Relaxed structures from a DFT study of these cases:
- a 2-atom Ti cluster on bare AlN(10-10)
- a single Ti adatom on bare AlN(10-10)
- a 3-atom Ti cluster on bare AlN(10-10)
- a 4-atom Ti cluster on bare AlN(10-10)

They can include metastable forms and reference structures, such as a clean host or a free molecule. Learned potentials proposed many of the starting structures, and made any amorphous part.

A slab (Al48N48Ti2, net moment 4 μB), relaxed in PBEsol with the first 48 atoms held:
98
Lattice="10.556 0 0 -4.6852 8.7729 0 0 0 27.4" pbc="T T F"
N 8.3 0.931 2
N 0.482 2.393 2
N 3.22 3.856 2
N 5.958 5.318 2
N -1.861 6.78 2
N 0.877 8.242 2
Al 1.306 0.851 2.201
Al 4.044 2.313 2.201
Al 6.782 3.775 2.201
Al -1.037 5.237 2.201
Al 1.701 6.699 2.201
Al 4.439 8.161 2.201
Al 6.656 0.716 2.763
N 3.024 0.928 2.84
Al -1.162 2.178 2.763
N 5.762 2.39 2.84
Al 1.576 3.64 2.763
N -2.057 3.853 2.84
Al 4.313 5.102 2.763
N 0.681 5.315 2.84
Al -3.505 6.564 2.763
N 3.419 6.777 2.84
Al -0.767 8.026 2.763
N -4.399 8.239 2.84
N 6.92 0.221 4.64
N -0.898 1.683 4.64
N 1.84 3.146 4.64
N 4.577 4.608 4.64
N -3.241 6.07 4.64
N -0.503 7.532 4.64
Al -0.01 0.019 4.68
Al 2.728 1.482 4.68
Al 5.466 2.944 4.68
Al -2.352 4.406 4.68
Al 0.386 5.868 4.68
Al 3.124 7.33 4.68
Al 5.277 0.003 5.512
N 1.644 0.218 5.535
Al 8.015 1.465 5.512
N 4.381 1.681 5.535
Al 0.197 2.927 5.512
N 7.119 3.143 5.535
Al 2.935 4.389 5.512
N -0.699 4.605 5.535
Al 5.672 5.852 5.512
N 2.039 6.067 5.535
Al -2.146 7.314 5.512
N 4.776 7.529 5.535
Al 1.366 0.739 7.316
N 8.277 0.942 7.337
Al 4.105 2.199 7.349
N 0.477 2.411 7.317
N 3.226 3.887 7.341
Al -0.986 5.142 7.336
N 5.946 5.345 7.329
N -1.879 6.81 7.307
Al 4.499 8.042 7.347
N 0.86 8.266 7.334
Al 6.815 3.654 7.355
Al 1.784 6.6 7.358
Al 6.624 0.731 8.238
N 2.987 0.95 8.228
Al -1.189 2.227 8.158
Al 1.557 3.69 8.168
N 8.482 3.868 8.181
N 0.676 5.339 8.194
Al -3.498 6.583 8.237
Al -0.799 8.032 8.23
N -4.398 8.276 8.22
N 5.719 2.401 8.279
Al 4.332 5.136 8.256
N 3.435 6.815 8.282
Al 0.015 0.09 9.967
Al 2.662 1.491 9.992
N -0.897 1.752 9.999
N 1.804 3.185 10.017
Al 8.161 4.315 10.013
Al 0.475 5.859 10.029
N -3.2 6.004 9.972
N -0.494 7.465 9.985
N 6.924 0.186 10.084
N 4.614 4.588 10.101
Al 5.422 2.855 10.166
Al 3.217 7.314 10.161
Al 7.959 1.562 10.725
Al 2.893 4.518 10.715
Al 0.095 3.133 10.764
N 7.091 3.098 10.891
N -0.772 4.736 10.873
N 2.081 6.078 10.9
Al 0.539 8.717 10.872
N 4.243 1.57 10.987
Al 5.819 5.781 11.037
N 4.909 7.638 11.004
N 1.54 0.377 11.067
Al -1.863 6.718 11.149
Ti -4.223 7.94 12.342
Ti 3.022 0.443 12.369

A slab (Al48N48Ti2, net moment 4 μB), relaxed in rev-vdW-DF2 with the first 48 atoms held:
98
Lattice="10.556 0 0 -4.6852 8.7729 0 0 0 27.4" pbc="T T F"
N 8.3 0.931 2
N 0.482 2.393 2
N 3.22 3.856 2
N 5.958 5.318 2
N -1.861 6.78 2
N 0.877 8.242 2
Al 1.306 0.851 2.201
Al 4.044 2.313 2.201
Al 6.782 3.775 2.201
Al -1.037 5.237 2.201
Al 1.701 6.699 2.201
Al 4.439 8.161 2.201
Al 6.656 0.716 2.763
N 3.024 0.928 2.84
Al -1.162 2.178 2.763
N 5.762 2.39 2.84
Al 1.576 3.64 2.763
N -2.057 3.853 2.84
Al 4.313 5.102 2.763
N 0.681 5.315 2.84
Al -3.505 6.564 2.763
N 3.419 6.777 2.84
Al -0.767 8.026 2.763
N -4.399 8.239 2.84
N 6.92 0.221 4.64
N -0.898 1.683 4.64
N 1.84 3.146 4.64
N 4.577 4.608 4.64
N -3.241 6.07 4.64
N -0.503 7.532 4.64
Al -0.01 0.019 4.68
Al 2.728 1.482 4.68
Al 5.466 2.944 4.68
Al -2.352 4.406 4.68
Al 0.386 5.868 4.68
Al 3.124 7.33 4.68
Al 5.277 0.003 5.512
N 1.644 0.218 5.535
Al 8.015 1.465 5.512
N 4.381 1.681 5.535
Al 0.197 2.927 5.512
N 7.119 3.143 5.535
Al 2.935 4.389 5.512
N -0.699 4.605 5.535
Al 5.672 5.852 5.512
N 2.039 6.067 5.535
Al -2.146 7.314 5.512
N 4.776 7.529 5.535
Al 1.365 0.738 7.318
N 8.274 0.947 7.344
N 0.474 2.413 7.327
N 3.224 3.89 7.347
Al -0.981 5.133 7.35
N 5.943 5.338 7.334
N -1.875 6.803 7.31
Al 4.495 8.044 7.349
N 0.869 8.264 7.334
Al 4.108 2.204 7.351
Al 6.821 3.651 7.37
Al 1.783 6.594 7.37
N 2.999 0.939 8.216
Al 9.362 2.231 8.179
Al 1.556 3.695 8.185
N 8.476 3.878 8.219
N 0.673 5.346 8.223
Al -3.498 6.57 8.234
Al -0.784 8.025 8.22
N -4.396 8.262 8.214
Al 6.621 0.731 8.255
N 5.716 2.401 8.296
Al 4.331 5.138 8.27
N 3.436 6.819 8.297
Al 0.018 0.041 9.966
Al 2.7 1.461 9.978
N -0.887 1.69 10.01
N 1.845 3.14 10.027
N -3.209 6.045 10.003
N -0.508 7.491 9.996
N 6.91 0.192 10.112
Al 8.199 4.363 10.091
N 4.612 4.6 10.128
Al 0.42 5.849 10.094
Al 5.434 2.873 10.189
Al 3.193 7.315 10.179
Al 7.962 1.567 10.747
Al 0.129 3.062 10.74
Al 2.885 4.512 10.744
N 7.105 3.111 10.908
N -0.708 4.621 10.879
N 2.064 6.072 10.912
Al 0.533 8.711 10.94
N 1.605 0.262 11.018
N 4.247 1.586 11.022
N 4.889 7.635 11.031
Al 5.8 5.814 11.071
Al -2.053 7.121 11.062
Ti 6.258 7.999 12.434
Ti 3.023 0.607 12.468

A slab (Al48N48Ti3, net moment 2 μB), relaxed in r2SCAN+rVV10 with the first 48 atoms held:
99
Lattice="10.556 0 0 -4.6852 8.7729 0 0 0 27.4" pbc="T T F"
N 8.3 0.931 2
N 0.482 2.393 2
N 3.22 3.856 2
N 5.958 5.318 2
N -1.861 6.78 2
N 0.877 8.242 2
Al 1.306 0.851 2.201
Al 4.044 2.313 2.201
Al 6.782 3.775 2.201
Al -1.037 5.237 2.201
Al 1.701 6.699 2.201
Al 4.439 8.161 2.201
Al 6.656 0.716 2.763
N 3.024 0.928 2.84
Al -1.162 2.178 2.763
N 5.762 2.39 2.84
Al 1.576 3.64 2.763
N -2.057 3.853 2.84
Al 4.313 5.102 2.763
N 0.681 5.315 2.84
Al -3.505 6.564 2.763
N 3.419 6.777 2.84
Al -0.767 8.026 2.763
N -4.399 8.239 2.84
N 6.92 0.221 4.64
N -0.898 1.683 4.64
N 1.84 3.146 4.64
N 4.577 4.608 4.64
N -3.241 6.07 4.64
N -0.503 7.532 4.64
Al -0.01 0.019 4.68
Al 2.728 1.482 4.68
Al 5.466 2.944 4.68
Al -2.352 4.406 4.68
Al 0.386 5.868 4.68
Al 3.124 7.33 4.68
Al 5.277 0.003 5.512
N 1.644 0.218 5.535
Al 8.015 1.465 5.512
N 4.381 1.681 5.535
Al 0.197 2.927 5.512
N 7.119 3.143 5.535
Al 2.935 4.389 5.512
N -0.699 4.605 5.535
Al 5.672 5.852 5.512
N 2.039 6.067 5.535
Al -2.146 7.314 5.512
N 4.776 7.529 5.535
Al 1.332 0.736 7.311
Al 4.124 2.227 7.312
N 0.455 2.407 7.304
N 3.223 3.885 7.305
Al -1.002 5.114 7.318
Al 1.784 6.602 7.317
N -1.89 6.785 7.305
N 0.889 8.269 7.305
N 8.29 0.96 7.368
Al 6.846 3.659 7.385
N 5.938 5.342 7.369
Al 4.5 8.043 7.385
N 3.02 0.935 8.09
Al 1.557 3.674 8.148
N 0.67 5.335 8.118
Al -0.783 8.057 8.107
Al 6.628 0.738 8.24
Al -3.507 6.6 8.24
Al -1.15 2.219 8.258
N 5.729 2.411 8.272
N -2.054 3.893 8.276
Al 4.272 5.115 8.259
N 3.384 6.797 8.276
N -4.398 8.278 8.272
Al 2.725 1.488 9.802
Al 0.379 5.881 9.845
N 1.855 3.116 9.866
N -0.5 7.528 9.861
N 6.885 0.186 10.109
N -0.854 1.697 10.109
N 4.54 4.58 10.11
N -3.191 6.08 10.108
Al 0.012 0.004 10.152
Al 5.468 2.918 10.151
Al -2.298 4.377 10.154
Al 3.118 7.269 10.155
Al 7.97 1.564 10.719
Al 5.616 5.944 10.718
N 1.744 0.269 10.902
N 4.284 1.625 10.901
N 7.137 3.12 10.893
N -0.589 4.674 10.916
N 1.919 6.014 10.918
Al -2.065 7.397 10.855
N 4.786 7.502 10.892
Al 0.479 8.755 10.854
Al 0.335 2.929 11.025
Al 2.856 4.274 11.027
Ti 2.806 1.343 12.322
Ti 0.703 5.27 12.327
Ti 1.755 3.306 13.454

A slab (Al48N48Ti3, net moment 4 μB), relaxed in r2SCAN+rVV10 with the first 48 atoms held:
99
Lattice="10.556 0 0 -4.6852 8.7729 0 0 0 27.4" pbc="T T F"
N 8.3 0.931 2
N 0.482 2.393 2
N 3.22 3.856 2
N 5.958 5.318 2
N -1.861 6.78 2
N 0.877 8.242 2
Al 1.306 0.851 2.201
Al 4.044 2.313 2.201
Al 6.782 3.775 2.201
Al -1.037 5.237 2.201
Al 1.701 6.699 2.201
Al 4.439 8.161 2.201
Al 6.656 0.716 2.763
N 3.024 0.928 2.84
Al -1.162 2.178 2.763
N 5.762 2.39 2.84
Al 1.576 3.64 2.763
N -2.057 3.853 2.84
Al 4.313 5.102 2.763
N 0.681 5.315 2.84
Al -3.505 6.564 2.763
N 3.419 6.777 2.84
Al -0.767 8.026 2.763
N -4.399 8.239 2.84
N 6.92 0.221 4.64
N -0.898 1.683 4.64
N 1.84 3.146 4.64
N 4.577 4.608 4.64
N -3.241 6.07 4.64
N -0.503 7.532 4.64
Al -0.01 0.019 4.68
Al 2.728 1.482 4.68
Al 5.466 2.944 4.68
Al -2.352 4.406 4.68
Al 0.386 5.868 4.68
Al 3.124 7.33 4.68
Al 5.277 0.003 5.512
N 1.644 0.218 5.535
Al 8.015 1.465 5.512
N 4.381 1.681 5.535
Al 0.197 2.927 5.512
N 7.119 3.143 5.535
Al 2.935 4.389 5.512
N -0.699 4.605 5.535
Al 5.672 5.852 5.512
N 2.039 6.067 5.535
Al -2.146 7.314 5.512
N 4.776 7.529 5.535
Al 1.388 0.755 7.314
N 8.272 0.939 7.303
N 0.492 2.421 7.302
Al 6.811 3.661 7.316
Al -0.958 5.149 7.316
N 5.931 5.331 7.306
N -1.857 6.809 7.306
Al 4.473 8.04 7.314
Al 4.106 2.195 7.383
N 3.209 3.884 7.368
Al 1.764 6.582 7.383
N 0.86 8.267 7.368
Al -1.183 2.218 8.108
N -2.066 3.868 8.107
N -4.407 8.253 8.107
Al 6.657 0.752 8.24
Al 1.545 3.66 8.242
Al -3.52 6.593 8.151
N 2.991 0.947 8.27
N 5.763 2.427 8.272
Al 4.324 5.141 8.254
N 0.65 5.335 8.271
N 3.422 6.815 8.271
Al -0.805 8.039 8.255
Al -0.024 0.046 9.818
N -0.896 1.681 9.848
Al -2.349 4.417 9.837
N -3.229 6.046 9.884
N 6.971 0.227 10.105
Al 2.726 1.428 10.142
Al 5.492 2.922 10.149
N 1.807 3.107 10.105
N 4.622 4.62 10.109
Al 3.169 7.3 10.142
N -0.537 7.502 10.109
Al 0.385 5.83 10.152
Al 5.225 0.095 10.716
Al 2.885 4.484 10.716
N 1.517 0.169 10.891
Al 8.113 1.53 10.872
N 4.39 1.651 10.89
Al 0.087 2.888 10.882
N 7.216 3.177 10.908
N -0.783 4.542 10.898
N 2.058 6.043 10.891
N 4.888 7.608 10.894
Al 5.786 5.869 11.004
Al -2.223 7.23 11.002
Ti -4.365 8.184 12.291
Ti 8.317 4.121 12.362
Ti -3.305 6.198 13.489

A slab (Al48N48Ti3, net moment 2 μB), relaxed in r2SCAN+rVV10 with the first 48 atoms held:
99
Lattice="10.556 0 0 -4.6852 8.7729 0 0 0 27.4" pbc="T T F"
N 8.3 0.931 2
N 0.482 2.393 2
N 3.22 3.856 2
N 5.958 5.318 2
N -1.861 6.78 2
N 0.877 8.242 2
Al 1.306 0.851 2.201
Al 4.044 2.313 2.201
Al 6.782 3.775 2.201
Al -1.037 5.237 2.201
Al 1.701 6.699 2.201
Al 4.439 8.161 2.201
Al 6.656 0.716 2.763
N 3.024 0.928 2.84
Al -1.162 2.178 2.763
N 5.762 2.39 2.84
Al 1.576 3.64 2.763
N -2.057 3.853 2.84
Al 4.313 5.102 2.763
N 0.681 5.315 2.84
Al -3.505 6.564 2.763
N 3.419 6.777 2.84
Al -0.767 8.026 2.763
N -4.399 8.239 2.84
N 6.92 0.221 4.64
N -0.898 1.683 4.64
N 1.84 3.146 4.64
N 4.577 4.608 4.64
N -3.241 6.07 4.64
N -0.503 7.532 4.64
Al -0.01 0.019 4.68
Al 2.728 1.482 4.68
Al 5.466 2.944 4.68
Al -2.352 4.406 4.68
Al 0.386 5.868 4.68
Al 3.124 7.33 4.68
Al 5.277 0.003 5.512
N 1.644 0.218 5.535
Al 8.015 1.465 5.512
N 4.381 1.681 5.535
Al 0.197 2.927 5.512
N 7.119 3.143 5.535
Al 2.935 4.389 5.512
N -0.699 4.605 5.535
Al 5.672 5.852 5.512
N 2.039 6.067 5.535
Al -2.146 7.314 5.512
N 4.776 7.529 5.535
Al 1.334 0.736 7.315
Al 4.124 2.225 7.316
N 0.455 2.406 7.304
N 3.225 3.885 7.304
Al -1.005 5.116 7.313
Al 1.784 6.605 7.313
N -1.889 6.787 7.303
N 0.887 8.27 7.304
N 8.289 0.96 7.369
Al 6.845 3.658 7.385
N 5.939 5.343 7.369
Al 4.501 8.044 7.384
N 3.016 0.941 8.101
Al 1.56 3.67 8.143
N 0.673 5.33 8.104
Al -0.787 8.064 8.111
Al 6.624 0.736 8.244
Al -3.505 6.6 8.242
Al -1.149 2.217 8.256
N 5.73 2.411 8.274
N -2.052 3.892 8.274
Al 4.274 5.112 8.258
N 3.385 6.794 8.271
N -4.398 8.277 8.273
Al 2.732 1.487 9.826
Al 0.373 5.894 9.812
N 1.852 3.119 9.867
N -0.505 7.53 9.857
N 6.887 0.184 10.106
N -0.851 1.7 10.112
Al -2.304 4.377 10.147
N 4.541 4.574 10.113
N -3.191 6.078 10.105
Al 3.122 7.276 10.144
Al 0.016 0.001 10.152
Al 5.465 2.905 10.157
Al 7.968 1.561 10.713
Al 5.619 5.943 10.713
N 1.74 0.262 10.911
N 4.291 1.616 10.911
N 7.139 3.119 10.895
N -0.583 4.683 10.906
N 1.92 6.009 10.895
Al -2.057 7.381 10.887
N 4.785 7.499 10.894
Al 0.486 8.733 10.896
Al 0.342 2.931 11.018
Al 2.855 4.266 11.015
Ti 2.785 1.31 12.344
Ti 0.676 5.351 12.274
Ti 1.72 3.352 13.491

A slab (Al48N48Ti3), relaxed in PBEsol with the first 48 atoms held:
99
Lattice="10.556 0 0 -4.6852 8.7729 0 0 0 27.4" pbc="T T F"
N 8.3 0.931 2
N 0.482 2.393 2
N 3.22 3.856 2
N 5.958 5.318 2
N -1.861 6.78 2
N 0.877 8.242 2
Al 1.306 0.851 2.201
Al 4.044 2.313 2.201
Al 6.782 3.775 2.201
Al -1.037 5.237 2.201
Al 1.701 6.699 2.201
Al 4.439 8.161 2.201
Al 6.656 0.716 2.763
N 3.024 0.928 2.84
Al -1.162 2.178 2.763
N 5.762 2.39 2.84
Al 1.576 3.64 2.763
N -2.057 3.853 2.84
Al 4.313 5.102 2.763
N 0.681 5.315 2.84
Al -3.505 6.564 2.763
N 3.419 6.777 2.84
Al -0.767 8.026 2.763
N -4.399 8.239 2.84
N 6.92 0.221 4.64
N -0.898 1.683 4.64
N 1.84 3.146 4.64
N 4.577 4.608 4.64
N -3.241 6.07 4.64
N -0.503 7.532 4.64
Al -0.01 0.019 4.68
Al 2.728 1.482 4.68
Al 5.466 2.944 4.68
Al -2.352 4.406 4.68
Al 0.386 5.868 4.68
Al 3.124 7.33 4.68
Al 5.277 0.003 5.512
N 1.644 0.218 5.535
Al 8.015 1.465 5.512
N 4.381 1.681 5.535
Al 0.197 2.927 5.512
N 7.119 3.143 5.535
Al 2.935 4.389 5.512
N -0.699 4.605 5.535
Al 5.672 5.852 5.512
N 2.039 6.067 5.535
Al -2.146 7.314 5.512
N 4.776 7.529 5.535
Al 1.389 0.753 7.327
N 8.27 0.934 7.308
N 0.496 2.42 7.307
Al 6.806 3.658 7.314
Al -0.953 5.152 7.314
N 5.926 5.332 7.306
N -1.855 6.814 7.306
Al 4.474 8.038 7.328
Al 4.105 2.193 7.393
N 3.205 3.885 7.376
Al 1.766 6.582 7.393
N 0.861 8.271 7.376
Al -1.171 2.195 8.119
N -2.054 3.848 8.082
Al -3.526 6.604 8.142
N -4.414 8.266 8.144
Al 6.663 0.749 8.261
N 2.988 0.951 8.294
N 5.764 2.429 8.287
Al 1.544 3.653 8.261
Al 4.321 5.142 8.268
N 0.648 5.333 8.287
N 3.42 6.82 8.294
Al -0.805 8.042 8.268
Al -2.349 4.4 9.789
N -3.219 6.029 9.849
Al -0.018 0.035 9.892
N -0.901 1.688 9.883
N 6.984 0.245 10.14
N 1.784 3.105 10.14
N 4.615 4.616 10.117
N -0.531 7.505 10.117
Al 2.715 1.412 10.181
Al 5.484 2.924 10.162
Al 0.391 5.842 10.162
Al 3.189 7.302 10.181
Al 5.228 0.103 10.728
Al 2.879 4.486 10.728
Al 8.11 1.567 10.926
N 4.386 1.659 10.929
Al 0.059 2.905 10.926
N 7.208 3.23 10.936
N -0.822 4.58 10.936
N 2.054 6.051 10.929
N 1.537 0.143 10.958
Al 5.824 5.831 11.008
Al -2.213 7.177 11.008
N 4.898 7.576 10.958
Ti -2.313 4.332 12.315
Ti -4.324 8.097 12.373
Ti -3.311 6.201 13.338

A slab (Al48N48Ti3), relaxed in rev-vdW-DF2 with the first 48 atoms held:
99
Lattice="10.556 0 0 -4.6852 8.7729 0 0 0 27.4" pbc="T T F"
N 8.3 0.931 2
N 0.482 2.393 2
N 3.22 3.856 2
N 5.958 5.318 2
N -1.861 6.78 2
N 0.877 8.242 2
Al 1.306 0.851 2.201
Al 4.044 2.313 2.201
Al 6.782 3.775 2.201
Al -1.037 5.237 2.201
Al 1.701 6.699 2.201
Al 4.439 8.161 2.201
Al 6.656 0.716 2.763
N 3.024 0.928 2.84
Al -1.162 2.178 2.763
N 5.762 2.39 2.84
Al 1.576 3.64 2.763
N -2.057 3.853 2.84
Al 4.313 5.102 2.763
N 0.681 5.315 2.84
Al -3.505 6.564 2.763
N 3.419 6.777 2.84
Al -0.767 8.026 2.763
N -4.399 8.239 2.84
N 6.92 0.221 4.64
N -0.898 1.683 4.64
N 1.84 3.146 4.64
N 4.577 4.608 4.64
N -3.241 6.07 4.64
N -0.503 7.532 4.64
Al -0.01 0.019 4.68
Al 2.728 1.482 4.68
Al 5.466 2.944 4.68
Al -2.352 4.406 4.68
Al 0.386 5.868 4.68
Al 3.124 7.33 4.68
Al 5.277 0.003 5.512
N 1.644 0.218 5.535
Al 8.015 1.465 5.512
N 4.381 1.681 5.535
Al 0.197 2.927 5.512
N 7.119 3.143 5.535
Al 2.935 4.389 5.512
N -0.699 4.605 5.535
Al 5.672 5.852 5.512
N 2.039 6.067 5.535
Al -2.146 7.314 5.512
N 4.776 7.529 5.535
Al 1.389 0.751 7.334
N 8.271 0.935 7.314
N 0.495 2.42 7.314
Al 6.808 3.656 7.321
Al -0.952 5.149 7.321
N 5.927 5.332 7.312
N -1.856 6.813 7.312
Al 4.475 8.037 7.334
Al 4.105 2.193 7.398
N 3.205 3.885 7.38
Al 1.766 6.582 7.398
N 0.861 8.27 7.38
Al -1.171 2.194 8.137
N -2.055 3.849 8.1
Al -3.524 6.601 8.159
N -4.413 8.265 8.157
Al 6.662 0.749 8.271
N 2.989 0.951 8.304
N 5.764 2.428 8.298
Al 1.545 3.653 8.271
Al 4.321 5.14 8.278
N 0.649 5.334 8.299
N 3.419 6.819 8.304
Al -0.803 8.042 8.278
Al -2.348 4.399 9.812
Al -0.015 0.031 9.909
N -0.899 1.686 9.907
N -3.219 6.03 9.876
N 4.614 4.616 10.133
N -0.53 7.506 10.133
N 6.982 0.241 10.153
Al 2.717 1.413 10.198
Al 5.485 2.925 10.181
N 1.79 3.105 10.153
Al 0.39 5.842 10.181
Al 3.186 7.301 10.198
Al 5.231 0.097 10.767
Al 2.883 4.48 10.767
N 4.388 1.657 10.95
N 2.054 6.048 10.95
N 1.541 0.141 10.972
Al 8.106 1.56 10.952
Al 0.068 2.905 10.952
N 7.209 3.225 10.954
N -0.818 4.576 10.954
Al 5.813 5.837 11.029
Al -2.211 7.189 11.029
N 4.898 7.571 10.972
Ti -2.317 4.339 12.357
Ti -4.329 8.106 12.413
Ti -3.317 6.212 13.386

A slab (Al48N48Ti4, net moment 4 μB), relaxed in r2SCAN+rVV10 with the first 48 atoms held:
100
Lattice="10.556 0 0 -4.6852 8.7729 0 0 0 27.4" pbc="T T F"
N 8.3 0.931 2
N 0.482 2.393 2
N 3.22 3.856 2
N 5.958 5.318 2
N -1.861 6.78 2
N 0.877 8.242 2
Al 1.306 0.851 2.201
Al 4.044 2.313 2.201
Al 6.782 3.775 2.201
Al -1.037 5.237 2.201
Al 1.701 6.699 2.201
Al 4.439 8.161 2.201
Al 6.656 0.716 2.763
N 3.024 0.928 2.84
Al -1.162 2.178 2.763
N 5.762 2.39 2.84
Al 1.576 3.64 2.763
N -2.057 3.853 2.84
Al 4.313 5.102 2.763
N 0.681 5.315 2.84
Al -3.505 6.564 2.763
N 3.419 6.777 2.84
Al -0.767 8.026 2.763
N -4.399 8.239 2.84
N 6.92 0.221 4.64
N -0.898 1.683 4.64
N 1.84 3.146 4.64
N 4.577 4.608 4.64
N -3.241 6.07 4.64
N -0.503 7.532 4.64
Al -0.01 0.019 4.68
Al 2.728 1.482 4.68
Al 5.466 2.944 4.68
Al -2.352 4.406 4.68
Al 0.386 5.868 4.68
Al 3.124 7.33 4.68
Al 5.277 0.003 5.512
N 1.644 0.218 5.535
Al 8.015 1.465 5.512
N 4.381 1.681 5.535
Al 0.197 2.927 5.512
N 7.119 3.143 5.535
Al 2.935 4.389 5.512
N -0.699 4.605 5.535
Al 5.672 5.852 5.512
N 2.039 6.067 5.535
Al -2.146 7.314 5.512
N 4.776 7.529 5.535
N 8.303 0.954 7.308
Al 4.083 2.202 7.318
Al 6.852 3.681 7.318
N 3.205 3.876 7.313
N 5.949 5.342 7.313
Al 1.745 6.582 7.324
Al 4.512 8.06 7.326
N 0.856 8.252 7.308
Al 1.377 0.743 7.363
N 0.472 2.422 7.352
Al -0.988 5.118 7.361
N -1.88 6.804 7.352
N 5.759 2.395 8.125
Al 6.647 0.733 8.157
Al 9.359 2.207 8.222
Al 1.589 3.67 8.24
Al 4.293 5.14 8.18
N 0.669 5.336 8.231
Al 7.018 6.571 8.242
N 3.405 6.803 8.168
Al -0.772 8.072 8.22
N -4.412 8.261 8.235
N 3.028 0.975 8.265
N 8.459 3.875 8.266
N 6.925 0.212 9.921
Al 5.478 2.922 9.851
N 4.592 4.579 9.929
Al 3.123 7.332 9.934
Al 0.345 5.831 10.048
Al 0.041 0.029 10.057
N 9.644 1.675 10.055
N 1.893 3.144 10.084
N 7.287 6.026 10.088
N -0.487 7.54 10.053
Al 2.78 1.462 10.151
Al 8.193 4.353 10.151
Al 0.162 3.029 10.695
Al -2.211 7.403 10.694
N 2.052 6.06 10.804
N 4.771 7.509 10.815
N 1.664 0.199 10.888
N -0.691 4.576 10.891
Al 5.356 0.008 10.953
Al 7.968 1.402 10.956
N 4.495 1.709 10.958
N 7.035 3.067 10.951
Al 3.036 4.385 11.014
Al 5.621 5.761 11.019
Ti 5.538 2.831 12.355
Ti 2.074 6.503 12.628
Ti 4.327 7.723 12.631
Ti 4.326 5.087 13.507

A slab (Al48N48Ti4), relaxed in r2SCAN+rVV10 with the first 48 atoms held:
100
Lattice="10.556 0 0 -4.6852 8.7729 0 0 0 27.4" pbc="T T F"
N 8.3 0.931 2
N 0.482 2.393 2
N 3.22 3.856 2
N 5.958 5.318 2
N -1.861 6.78 2
N 0.877 8.242 2
Al 1.306 0.851 2.201
Al 4.044 2.313 2.201
Al 6.782 3.775 2.201
Al -1.037 5.237 2.201
Al 1.701 6.699 2.201
Al 4.439 8.161 2.201
Al 6.656 0.716 2.763
N 3.024 0.928 2.84
Al -1.162 2.178 2.763
N 5.762 2.39 2.84
Al 1.576 3.64 2.763
N -2.057 3.853 2.84
Al 4.313 5.102 2.763
N 0.681 5.315 2.84
Al -3.505 6.564 2.763
N 3.419 6.777 2.84
Al -0.767 8.026 2.763
N -4.399 8.239 2.84
N 6.92 0.221 4.64
N -0.898 1.683 4.64
N 1.84 3.146 4.64
N 4.577 4.608 4.64
N -3.241 6.07 4.64
N -0.503 7.532 4.64
Al -0.01 0.019 4.68
Al 2.728 1.482 4.68
Al 5.466 2.944 4.68
Al -2.352 4.406 4.68
Al 0.386 5.868 4.68
Al 3.124 7.33 4.68
Al 5.277 0.003 5.512
N 1.644 0.218 5.535
Al 8.015 1.465 5.512
N 4.381 1.681 5.535
Al 0.197 2.927 5.512
N 7.119 3.143 5.535
Al 2.935 4.389 5.512
N -0.699 4.605 5.535
Al 5.672 5.852 5.512
N 2.039 6.067 5.535
Al -2.146 7.314 5.512
N 4.776 7.529 5.535
N 8.302 0.957 7.303
Al 4.085 2.2 7.318
Al 6.853 3.678 7.318
N 3.202 3.873 7.314
N 5.952 5.343 7.314
Al 1.747 6.588 7.328
Al 4.506 8.062 7.328
N 0.855 8.255 7.303
Al 1.377 0.741 7.362
N 0.468 2.418 7.354
Al -0.986 5.116 7.361
N -1.873 6.805 7.352
N 5.753 2.408 8.133
Al 6.645 0.739 8.159
Al 9.354 2.197 8.233
Al 1.581 3.668 8.231
Al 4.288 5.149 8.164
N 0.669 5.336 8.233
Al 7.025 6.577 8.228
N 3.406 6.801 8.172
Al -0.762 8.071 8.23
N -4.412 8.261 8.236
N 3.03 0.971 8.264
N 8.461 3.87 8.265
N 6.933 0.203 9.883
Al 5.458 2.959 9.857
N 4.577 4.605 9.932
Al 3.115 7.348 9.952
Al 0.039 0.03 10.059
Al 2.79 1.445 10.142
N 9.635 1.668 10.068
N 1.894 3.132 10.081
Al 8.201 4.332 10.142
Al 0.345 5.831 10.052
N 7.302 6.016 10.073
N -0.479 7.54 10.065
Al 0.156 3.016 10.704
Al -2.199 7.398 10.7
N 2.047 6.068 10.817
N 4.773 7.51 10.82
N 1.668 0.192 10.888
N 4.5 1.73 10.935
N 7.008 3.077 10.941
Al 3.002 4.415 10.938
N -0.691 4.569 10.89
Al 5.623 5.806 10.924
Al 7.966 1.34 11.012
Al 0.724 8.743 11.002
Ti 5.8 2.307 12.316
Ti 2.097 6.404 12.695
Ti 4.433 7.619 12.7
Ti 6.946 0.158 13.361
